Relaxed surfaces of Ca2Rh3Sb (R-3m)

Miller indices refer to the conventional cell with roughly a = 5.7 Å, c = 12.6 Å. A slab's termination, or an adsorbate's site, needn't be the most stable one. Unless it was free, the lattice is the bulk crystal's, which may come from another functional.

A (0001) slab with H added as an adsorbate (8 Ca, 1 H, 12 Rh and 4 Sb atoms), relaxed in r2SCAN with the first 15 atoms held:
25
Lattice="5.6259 0 0 0 9.7444 0 0 0 23.3513" pbc="T T F"
Sb 0 9.707 6.358
Ca 2.813 1.767 6.842
Ca 0 6.379 6.848
Rh 0 1.766 8.228
Rh 1.505 8.893 8.294
Rh 4.121 8.893 8.294
Rh 1.49 4.119 8.412
Rh 4.136 4.119 8.412
Rh 2.813 6.439 8.42
Ca 0 6.518 9.915
Ca 2.813 1.601 10.059
Sb 0 3.298 10.381
Sb 2.813 8.07 10.47
Ca 0 0.023 10.793
Ca 2.813 4.851 10.936
Rh 0 4.889 12.465
Rh 1.357 7.27 12.473
Rh 4.269 7.27 12.473
Rh 1.319 2.47 12.55
Rh 4.307 2.47 12.55
Rh 2.813 9.613 12.608
H 0 6.437 13.421
Ca 2.813 4.917 13.989
Ca 0 9.651 14.006
Sb 2.813 1.647 14.498

A (0001) slab with H added as an adsorbate (8 Ca, 1 H, 12 Rh and 4 Sb atoms), relaxed in r2SCAN with the first 15 atoms held:
25
Lattice="5.6259 0 0 0 9.7444 0 0 0 23.3513" pbc="T T F"
Sb 0 9.707 6.358
Ca 2.813 1.767 6.842
Ca 0 6.379 6.848
Rh 0 1.766 8.228
Rh 1.505 8.893 8.294
Rh 4.121 8.893 8.294
Rh 1.49 4.119 8.412
Rh 4.136 4.119 8.412
Rh 2.813 6.439 8.42
Ca 0 6.518 9.915
Ca 2.813 1.601 10.059
Sb 0 3.298 10.381
Sb 2.813 8.07 10.47
Ca 0 0.023 10.793
Ca 2.813 4.851 10.936
Rh 0 4.942 12.403
Rh 1.341 7.209 12.49
Rh 4.285 7.209 12.49
Rh 1.303 2.454 12.555
Rh 4.323 2.454 12.555
Rh 2.813 9.658 12.632
H 2.813 7.912 13.341
Ca 2.813 4.984 14.021
Ca 0 9.558 14.005
Sb 2.813 1.716 14.522

A (0001) slab with CO added as an adsorbate (1 C, 8 Ca, 1 O, 12 Rh and 4 Sb atoms), relaxed in r2SCAN with the first 15 atoms held:
26
Lattice="5.6259 0 0 0 9.7444 0 0 0 23.3513" pbc="T T F"
Sb 0 9.707 6.358
Ca 2.813 1.767 6.842
Ca 0 6.379 6.848
Rh 0 1.766 8.228
Rh 1.505 8.893 8.294
Rh 4.121 8.893 8.294
Rh 1.49 4.119 8.412
Rh 4.136 4.119 8.412
Rh 2.813 6.439 8.42
Ca 0 6.518 9.915
Ca 2.813 1.601 10.059
Sb 0 3.298 10.381
Sb 2.813 8.07 10.47
Ca 0 0.023 10.793
Ca 2.813 4.851 10.936
Rh 1.353 2.483 12.523
Rh 4.334 2.524 12.549
Rh 0.122 4.867 12.5
Rh 4.302 7.346 12.493
Rh 2.823 9.636 12.604
Rh 1.465 7.297 12.666
C 5.622 6.431 13.729
Ca 0.023 9.681 14.072
Ca 3.309 5.082 14.226
Sb 2.836 1.688 14.488
O 5.267 6.279 14.941

A (0001) slab with CO added as an adsorbate (1 C, 8 Ca, 1 O, 12 Rh and 4 Sb atoms), relaxed in r2SCAN with the first 15 atoms held:
26
Lattice="5.6259 0 0 0 9.7444 0 0 0 23.3513" pbc="T T F"
Sb 0 9.707 6.358
Ca 2.813 1.767 6.842
Ca 0 6.379 6.848
Rh 0 1.766 8.228
Rh 1.505 8.893 8.294
Rh 4.121 8.893 8.294
Rh 1.49 4.119 8.412
Rh 4.136 4.119 8.412
Rh 2.813 6.439 8.42
Ca 0 6.518 9.915
Ca 2.813 1.601 10.059
Sb 0 3.298 10.381
Sb 2.813 8.07 10.47
Ca 0 0.023 10.793
Ca 2.813 4.851 10.936
Rh 1.324 2.5 12.542
Rh 4.302 2.5 12.542
Rh 0 4.856 12.514
Rh 1.398 7.296 12.583
Rh 4.228 7.296 12.583
Rh 2.813 9.621 12.608
C 0 6.426 13.755
Ca 0 9.652 14.08
Ca 2.813 5.069 14.168
Sb 2.813 1.669 14.492
O 0 6.273 14.997

A (0001) slab (8 Ca, 12 Rh and 4 Sb atoms), relaxed in r2SCAN with the first 15 atoms held:
24
Lattice="5.6259 0 0 0 9.7444 0 0 0 23.3513" pbc="T T F"
Sb 0 9.707 6.358
Ca 2.813 1.767 6.842
Ca 0 6.379 6.848
Rh 0 1.766 8.228
Rh 1.505 8.893 8.294
Rh 4.121 8.893 8.294
Rh 1.49 4.119 8.412
Rh 4.136 4.119 8.412
Rh 2.813 6.439 8.42
Ca 0 6.518 9.915
Ca 2.813 1.601 10.059
Sb 0 3.298 10.381
Sb 2.813 8.07 10.47
Ca 0 0.023 10.793
Ca 2.813 4.851 10.936
Rh 0.002 4.935 12.426
Rh 1.326 7.247 12.442
Rh 4.3 7.248 12.441
Rh 1.309 2.483 12.56
Rh 4.316 2.48 12.556
Rh 2.812 9.604 12.621
Ca 2.814 4.982 14.002
Ca 0 9.599 14.011
Sb 2.814 1.659 14.493

A (0001) slab (8 Ca, 12 Rh and 4 Sb atoms), relaxed in HSE06+D4 with the first 15 atoms held:
24
Lattice="5.6259 0 0 0 9.7444 0 0 0 23.3513" pbc="T T F"
Sb 0 9.707 6.358
Ca 2.813 1.767 6.842
Ca 0 6.379 6.848
Rh 0 1.766 8.228
Rh 1.505 8.893 8.294
Rh 4.121 8.893 8.294
Rh 1.49 4.119 8.412
Rh 4.136 4.119 8.412
Rh 2.813 6.439 8.42
Ca 0 6.518 9.915
Ca 2.813 1.601 10.059
Sb 0 3.298 10.381
Sb 2.813 8.07 10.47
Ca 0 0.023 10.793
Ca 2.813 4.851 10.936
Rh 0 4.926 12.368
Rh 1.312 7.263 12.391
Rh 4.314 7.263 12.391
Rh 1.312 2.453 12.475
Rh 4.314 2.453 12.475
Rh 2.813 9.607 12.57
Ca 2.813 5.028 13.945
Ca 0 9.589 13.971
Sb 2.813 1.676 14.39

A (0001) slab with H added as an adsorbate (8 Ca, 1 H, 12 Rh and 4 Sb atoms), relaxed in HSE06+D4 with the first 15 atoms held:
25
Lattice="5.6259 0 0 0 9.7444 0 0 0 23.3513" pbc="T T F"
Sb 0 9.707 6.358
Ca 2.813 1.767 6.842
Ca 0 6.379 6.848
Rh 0 1.766 8.228
Rh 1.505 8.893 8.294
Rh 4.121 8.893 8.294
Rh 1.49 4.119 8.412
Rh 4.136 4.119 8.412
Rh 2.813 6.439 8.42
Ca 0 6.518 9.915
Ca 2.813 1.601 10.059
Sb 0 3.298 10.381
Sb 2.813 8.07 10.47
Ca 0 0.023 10.793
Ca 2.813 4.851 10.936
Rh 0 4.887 12.416
Rh 1.355 7.259 12.42
Rh 4.271 7.259 12.42
Rh 1.316 2.44 12.476
Rh 4.31 2.44 12.476
Rh 2.813 9.627 12.543
H 0 6.441 13.365
Ca 2.813 4.938 13.936
Ca 0 9.595 13.952
Sb 2.813 1.664 14.395

A (0001) slab with CO added as an adsorbate (1 C, 8 Ca, 1 O, 12 Rh and 4 Sb atoms), relaxed in HSE06+D4 with the first 15 atoms held:
26
Lattice="5.6259 0 0 0 9.7444 0 0 0 23.3513" pbc="T T F"
Sb 0 9.707 6.358
Ca 2.813 1.767 6.842
Ca 0 6.379 6.848
Rh 0 1.766 8.228
Rh 1.505 8.893 8.294
Rh 4.121 8.893 8.294
Rh 1.49 4.119 8.412
Rh 4.136 4.119 8.412
Rh 2.813 6.439 8.42
Ca 0 6.518 9.915
Ca 2.813 1.601 10.059
Sb 0 3.298 10.381
Sb 2.813 8.07 10.47
Ca 0 0.023 10.793
Ca 2.813 4.851 10.936
Rh 4.315 7.327 12.423
Rh 1.324 2.45 12.456
Rh 4.333 2.53 12.49
Rh 0.127 4.872 12.458
Rh 2.817 9.648 12.533
Rh 1.485 7.275 12.611
C 0.018 6.442 13.64
Ca 0.009 9.606 14.007
Ca 3.314 5.086 14.146
Sb 2.826 1.702 14.375
O 5.27 6.321 14.841

A (0001) slab (16 Ca, 24 Rh and 8 Sb atoms), relaxed in r2SCAN:
48
Lattice="5.6259 0 0 0 9.7444 0 0 0 31.6826" pbc="T T F"
Sb 0 9.713 7.584
Ca 2.813 1.765 8.027
Ca 0 6.37 8.146
Rh 0 1.726 9.504
Rh 1.476 8.88 9.545
Rh 4.15 8.88 9.545
Rh 1.509 4.103 9.688
Rh 4.116 4.103 9.688
Rh 2.813 6.417 9.688
Ca 2.813 1.6 11.173
Ca 0 6.512 11.248
Sb 0 3.275 11.644
Sb 2.813 8.094 11.699
Ca 0 0.014 12.054
Ca 2.813 4.861 12.234
Rh 1.388 2.421 13.749
Rh 4.238 2.421 13.749
Rh 0 4.843 13.778
Rh 1.409 7.328 13.789
Rh 4.216 7.328 13.789
Rh 2.813 9.739 13.765
Ca 0 9.736 15.274
Ca 2.813 4.881 15.355
Sb 2.813 1.642 15.832
Sb 0 6.478 15.851
Ca 0 3.24 16.328
Ca 2.813 8.128 16.409
Rh 1.404 0.792 17.894
Rh 4.222 0.792 17.894
Rh 2.813 3.277 17.905
Rh 1.425 5.699 17.933
Rh 4.201 5.699 17.933
Rh 0 8.126 17.917
Ca 0 3.259 19.449
Ca 2.813 8.106 19.629
Sb 0 0.027 19.983
Sb 2.813 4.845 20.039
Ca 2.813 1.608 20.435
Ca 0 6.52 20.509
Rh 0 1.703 21.995
Rh 1.304 4.018 21.995
Rh 4.322 4.018 21.995
Rh 1.337 8.985 22.138
Rh 4.289 8.985 22.138
Rh 2.813 6.394 22.178
Ca 2.813 1.751 23.536
Ca 0 6.356 23.655
Sb 2.813 8.152 24.098

A (0001) slab (8 Ca, 12 Rh and 4 Sb atoms), relaxed in r2SCAN with the first 10 atoms held:
24
Lattice="5.6259 0 0 -2.813 4.8722 0 0 0 31.1786" pbc="T T F"
Ca 0 0 12.18
Rh 2.813 0 13.758
Rh -1.406 2.436 13.758
Rh 1.406 2.436 13.758
Ca 0 0 15.337
Sb 2.813 1.624 15.841
Ca 0 3.248 16.345
Rh 1.406 0.812 17.924
Rh 4.219 0.812 17.924
Rh 2.813 3.248 17.924
Sb 0 0 7.588
Ca 2.813 1.624 7.932
Rh 0 1.683 9.558
Rh -1.356 4.031 9.558
Rh 1.356 4.031 9.558
Ca 2.813 1.624 11.123
Sb 0 3.248 11.703
Ca 0 3.248 19.477
Sb 0 0 20.049
Ca 2.813 1.624 20.415
Rh 0 1.71 22.015
Rh -1.332 4.017 22.015
Rh 1.332 4.017 22.015
Ca 2.813 1.624 23.474

A (01-12) slab (16 Ca, 24 Rh and 8 Sb atoms), relaxed in r2SCAN:
48
Lattice="5.2823 0 0 0 11.2519 0 0 0 30.3889" pbc="T T F"
Sb 2.895 8.439 7.518
Rh 0.208 8.439 7.716
Ca 4.504 5.698 8.363
Ca 4.504 11.18 8.363
Rh 1.867 6.995 9.45
Rh 1.867 9.883 9.45
Rh 1.907 1.534 9.606
Rh 1.907 4.092 9.606
Ca 4.601 2.813 10.419
Ca 4.569 8.439 10.374
Sb 0.694 0.016 11.349
Rh 3.378 0.016 11.3
Sb 0.694 5.61 11.349
Rh 3.378 5.61 11.3
Ca 2.109 2.813 12.348
Ca 2.088 8.439 12.283
Rh 4.864 1.399 13.295
Rh 4.864 4.227 13.295
Rh 4.825 7.032 13.256
Rh 4.825 9.845 13.256
Ca 2.309 5.629 14.213
Ca 2.309 11.249 14.213
Rh 1.067 2.813 15.212
Sb 3.706 2.813 15.207
Rh 1.061 8.439 15.177
Sb 3.705 8.439 15.182
Ca 5.102 0.003 16.176
Ca 5.102 5.623 16.176
Rh 2.586 1.406 17.133
Rh 2.586 4.219 17.133
Rh 2.547 7.025 17.094
Rh 2.547 9.853 17.094
Ca 0.019 8.439 18.04
Ca 0.04 2.813 18.106
Sb 1.434 5.642 19.04
Sb 1.434 11.235 19.04
Rh 4.033 5.642 19.089
Rh 4.033 11.236 19.089
Ca 2.842 2.813 20.015
Ca 2.81 8.439 19.97
Rh 0.222 7.16 20.783
Rh 0.222 9.718 20.783
Rh 0.262 1.369 20.939
Rh 0.262 4.257 20.939
Ca 2.907 0.072 22.026
Ca 2.907 5.554 22.026
Rh 1.92 2.813 22.673
Sb 4.516 2.813 22.871

A (10-11) slab (12 Ca, 18 Rh and 6 Sb atoms), relaxed in r2SCAN:
36
Lattice="5.2823 0 0 -0.7095 9.5237 0 0 0 28.6382" pbc="T T F"
Rh 3.381 5.445 7.681
Ca 0.747 3.949 8.059
Ca 2.932 8.354 8.181
Sb 2.264 1.429 9.677
Rh 4.914 1.38 9.813
Rh 3.378 3.808 9.759
Sb 4.612 6.215 9.801
Rh 1.921 6.128 9.86
Rh 0.375 8.602 9.868
Ca 0.697 3.728 11.445
Ca 2.977 8.537 11.518
Rh 3.444 2.143 11.999
Rh 0.453 6.949 12.082
Ca 0.912 0.566 12.617
Ca 3.173 5.323 12.621
Rh 3.43 0.496 14.319
Rh 1.935 2.88 14.275
Sb 4.574 2.875 14.273
Rh 0.434 5.258 14.319
Sb 1.575 7.641 14.365
Rh 4.215 7.635 14.364
Ca 0.665 0.426 16.021
Ca 2.977 5.193 16.018
Rh 0.414 3.567 16.556
Rh 2.705 8.373 16.639
Ca 3.172 1.979 17.12
Ca 0.17 6.788 17.193
Rh 0.492 1.914 18.771
Sb 1.538 4.301 18.837
Rh 4.229 4.388 18.778
Rh 1.235 9.136 18.825
Rh 2.772 6.707 18.879
Sb 3.885 9.087 18.961
Ca 3.218 2.162 20.457
Ca 0.12 6.567 20.579
Rh 2.768 5.07 20.957

A (11-23) slab (20 Ca, 30 Rh and 10 Sb atoms), relaxed in r2SCAN:
60
Lattice="9.5501 0 0 2.5293 10.2574 0 0 0 26.6761" pbc="T T F"
Rh 3.411 5.705 7.885
Ca 8.197 4.209 8.317
Ca 9.435 9.168 8.294
Sb 4.643 1.231 8.639
Sb 5.827 6.402 8.614
Rh 9.338 1.172 8.765
Ca 2.095 3.235 8.811
Rh 5.125 3.859 8.824
Rh 10.705 6.242 8.836
Ca 3.362 8.397 8.84
Rh 6.477 9.005 8.842
Rh 6.927 1.775 9.762
Rh 8.124 6.949 9.814
Ca 2.156 0.374 10.757
Ca 3.411 5.516 10.753
Rh 9.75 4.981 10.949
Rh 4.379 2.443 10.989
Sb 9.192 2.461 11.001
Rh 5.644 7.578 11.011
Sb 10.414 7.599 11.008
Rh 11.01 10.12 10.964
Ca 6.609 4.528 11.264
Ca 7.872 9.671 11.294
Rh 1.911 3.051 12.134
Rh 3.153 8.186 12.162
Ca 6.737 1.623 13.039
Ca 7.992 6.741 13.046
Rh 3.554 1.113 13.338
Sb 4.195 3.678 13.327
Rh 8.965 3.663 13.34
Rh 4.819 6.242 13.338
Sb 5.443 8.806 13.35
Rh 10.223 8.82 13.336
Ca 0.372 0.603 13.637
Ca 1.645 5.743 13.63
Rh 6.484 4.298 14.514
Rh 7.726 9.433 14.542
Ca 1.766 2.812 15.382
Ca 3.028 7.956 15.412
Rh 8.177 2.363 15.712
Rh 3.994 4.906 15.665
Sb 8.774 4.885 15.668
Rh 9.438 7.503 15.727
Rh 5.259 10.041 15.688
Sb 9.996 10.023 15.675
Ca 4.952 1.852 15.919
Ca 6.227 6.968 15.923
Rh 0.181 0.451 16.914
Rh 1.514 5.535 16.862
Rh 3.161 3.479 17.834
Ca 6.275 4.087 17.836
Rh 8.482 6.242 17.841
Rh 7.32 1.054 17.911
Rh 4.512 8.625 17.852
Ca 7.543 9.248 17.865
Sb 2.466 0.995 18.037
Sb 3.81 6.082 18.062
Ca 9.753 3.315 18.382
Ca 10.99 8.275 18.359
Rh 6.226 6.779 18.792

A (01-15) slab (20 Ca, 30 Rh and 10 Sb atoms), relaxed in r2SCAN:
60
Lattice="9.5501 0 0 -3.3142 10.7527 0 0 0 26.1392" pbc="T T F"
Rh 1.763 3.493 7.824
Ca 6.905 2.098 8.256
Ca 5.068 7.469 8.303
Sb 4.135 4.224 8.548
Sb 2.56 9.626 8.543
Ca 3.234 1.031 8.729
Ca 1.546 6.335 8.729
Rh 0.255 1.625 8.823
Rh -0.547 4.165 8.831
Rh -1.541 6.997 8.847
Rh -2.292 9.482 8.836
Rh 6.461 4.944 9.666
Rh 4.84 10.307 9.692
Ca 0.032 8.845 10.592
Rh 5.655 0.34 10.735
Rh 4.879 2.911 10.72
Ca 1.737 3.476 10.66
Rh 3.977 5.69 10.756
Rh 3.156 8.279 10.761
Sb 0.891 0.263 10.873
Sb -0.801 5.648 10.88
Ca 8.024 2.459 11.173
Ca 6.321 7.845 11.183
Rh 3.173 0.965 11.921
Rh 1.486 6.363 11.913
Ca 6.156 4.84 12.692
Ca 4.517 10.222 12.728
Rh 0.691 1.663 13.088
Sb 5.461 1.672 13.062
Rh -0.153 4.368 13.07
Rh -0.997 7.074 13.051
Sb 3.784 7.065 13.077
Rh -1.81 9.745 13.07
Ca 3.089 3.897 13.447
Ca 1.414 9.267 13.411
Rh 7.759 2.374 14.226
Rh 6.072 7.772 14.218
Ca 2.924 0.891 14.956
Ca 1.221 6.277 14.966
Sb 0.496 3.089 15.26
Sb -1.196 8.473 15.266
Rh 6.088 0.457 15.379
Rh 5.268 3.046 15.383
Rh 4.366 5.826 15.419
Rh 3.59 8.397 15.405
Ca 7.508 5.26 15.48
Ca 5.898 10.645 15.548
Rh 1.091 9.182 16.447
Rh 2.783 3.793 16.473
Rh 1.235 1.74 17.292
Rh 0.242 4.571 17.308
Rh -0.561 7.112 17.316
Rh -1.327 10.007 17.303
Ca 7.698 2.402 17.41
Ca 6.011 7.705 17.411
Sb 5.11 4.513 17.591
Sb 3.371 9.864 17.596
Ca 4.177 1.267 17.836
Ca 2.34 6.639 17.884
Rh 7.482 5.244 18.316

A (20-25) slab (24 Ca, 36 Rh and 12 Sb atoms), relaxed in r2SCAN:
72
Lattice="11.2519 0 0 -2.813 11.634 0 0 0 25.4872" pbc="T T F"
Sb 0.006 0.152 7.512
Ca 0.009 4.773 7.875
Ca 5.616 4.913 7.892
Rh 9.798 2.048 8.547
Rh 0.029 7.867 8.475
Rh 5.608 7.898 8.488
Rh 1.466 2.051 8.554
Rh 4.308 2.09 8.711
Rh 6.944 2.072 8.699
Ca 0.132 10.996 8.799
Ca 5.511 10.988 8.81
Sb 8.41 4.113 9.244
Ca 2.818 8.564 9.199
Ca 8.445 8.742 9.159
Sb 2.838 4.115 9.289
Rh 0.002 0.281 10.11
Rh 5.631 0.407 10.153
Rh -1.374 6.117 10.157
Rh 1.361 6.104 10.174
Rh 4.243 6.127 10.187
Rh 7.033 6.15 10.153
Ca -0.007 3.307 10.838
Ca 5.638 3.393 10.926
Sb 5.644 8.248 10.999
Sb -0.012 8.259 10.967
Ca 2.804 1.484 11.263
Ca 8.449 1.478 11.257
Rh -1.412 10.296 11.732
Rh 1.431 10.268 11.728
Rh 4.196 10.264 11.755
Rh 7.041 10.296 11.756
Rh 2.774 4.485 11.911
Rh 8.483 4.477 11.878
Ca 8.437 7.45 12.435
Ca 2.815 7.47 12.491
Sb -0.004 0.719 12.749
Sb 5.63 0.713 12.738
Ca -0.002 5.596 12.996
Ca 5.628 5.616 13.052
Rh 0.038 8.581 13.577
Rh 5.582 8.589 13.609
Rh 7.024 2.77 13.731
Rh 9.869 2.802 13.732
Rh 1.382 2.798 13.759
Rh 4.225 2.77 13.755
Ca 0.009 11.582 14.224
Ca 5.616 11.588 14.23
Sb 2.825 4.806 14.52
Sb 8.421 4.818 14.488
Ca 8.427 9.673 14.562
Ca 2.82 9.759 14.65
Rh -0.005 1.025 15.334
Rh -1.43 6.939 15.3
Rh 4.187 6.949 15.33
Rh 7.032 6.916 15.335
Rh 1.452 6.962 15.313
Rh 5.624 1.151 15.377
Sb -0.025 8.951 16.198
Sb 5.655 8.953 16.244
Ca 5.62 4.324 16.328
Ca -0.005 4.502 16.289
Ca 2.681 2.07 16.688
Ca 8.554 2.078 16.677
Rh -1.495 10.976 16.776
Rh 7.121 10.994 16.788
Rh 1.347 11.014 16.933
Rh 4.267 11.017 16.94
Rh 2.784 5.199 17.012
Rh 8.457 5.168 16.999
Ca 8.449 8.153 17.596
Ca 2.804 8.293 17.613
Sb 5.62 1.28 17.975

A (10-17) slab (28 Ca, 42 Rh and 14 Sb atoms), relaxed in r2SCAN:
84
Lattice="11.2519 0 0 -2.813 12.1076 0 0 0 26.754" pbc="T T F"
Rh 8.443 1.911 7.657
Ca -0.01 9.159 7.832
Ca 5.635 9.208 7.819
Sb 0 5.909 8.324
Sb 5.63 5.924 8.323
Rh -1.466 11.786 8.617
Rh 1.464 11.792 8.607
Rh 7.067 11.846 8.582
Rh 4.189 11.856 8.571
Ca -0.08 2.488 8.785
Ca 5.709 2.492 8.779
Ca 8.438 4.66 9.195
Ca 2.818 4.843 9.301
Rh 8.429 9.748 9.334
Rh 2.824 9.752 9.306
Sb 2.813 1.371 9.911
Rh 7.068 7.434 9.944
Rh -1.446 7.401 9.968
Rh 1.429 7.418 9.975
Rh 4.204 7.449 9.95
Sb 8.439 1.314 10.069
Rh -0.002 5.057 10.812
Rh 5.628 5.054 10.802
Ca 5.631 10.237 10.769
Ca -0.004 10.255 10.767
Ca 0.028 0.03 11.178
Ca 5.597 0.036 11.167
Rh 1.438 2.881 11.611
Rh 4.185 2.882 11.612
Rh 7.051 2.845 11.669
Rh 9.828 2.848 11.668
Sb 8.44 8.835 11.738
Sb 2.812 8.866 11.708
Ca 2.813 5.642 12.337
Ca 8.438 5.631 12.288
Rh 2.807 0.625 12.538
Rh 8.447 0.598 12.593
Ca -0.007 7.466 12.641
Ca 5.632 7.466 12.642
Sb 0 4.3 13.377
Sb 5.626 4.3 13.377
Rh 7.033 10.346 13.385
Rh -1.406 10.353 13.377
Rh 1.406 10.361 13.369
Rh 4.219 10.353 13.377
Ca 0.007 1.133 14.113
Ca 5.62 1.134 14.112
Rh 2.805 8.001 14.161
Rh 8.445 7.975 14.216
Ca 8.439 2.957 14.417
Ca 2.814 2.968 14.466
Sb 5.627 11.841 15.046
Sb -0.001 11.872 15.016
Rh 7.067 5.717 15.142
Rh 9.813 5.718 15.143
Rh 1.424 5.752 15.086
Rh 4.201 5.754 15.085
Ca -0.028 8.57 15.576
Ca 5.654 8.563 15.587
Rh 0.002 3.543 15.942
Rh 5.623 3.545 15.952
Ca 2.808 10.47 15.985
Ca 8.443 10.451 15.987
Sb 2.813 7.285 16.685
Rh 1.446 1.198 16.786
Rh 4.184 1.165 16.81
Rh 7.048 1.15 16.804
Rh 9.823 1.182 16.779
Sb 8.439 7.228 16.843
Rh 0.01 10.959 17.42
Rh 5.615 10.954 17.448
Ca 8.434 3.757 17.453
Ca 2.814 3.94 17.559
Ca 0.08 6.112 17.969
Ca 5.543 6.108 17.975
Rh -1.347 8.921 18.137
Rh 6.975 8.914 18.147
Rh 1.372 8.861 18.172
Rh 4.25 8.851 18.183
Sb 0 2.69 18.43
Sb 5.622 2.676 18.431
Ca 2.804 11.499 18.935
Ca 8.449 11.548 18.922
Rh 2.809 6.688 19.097
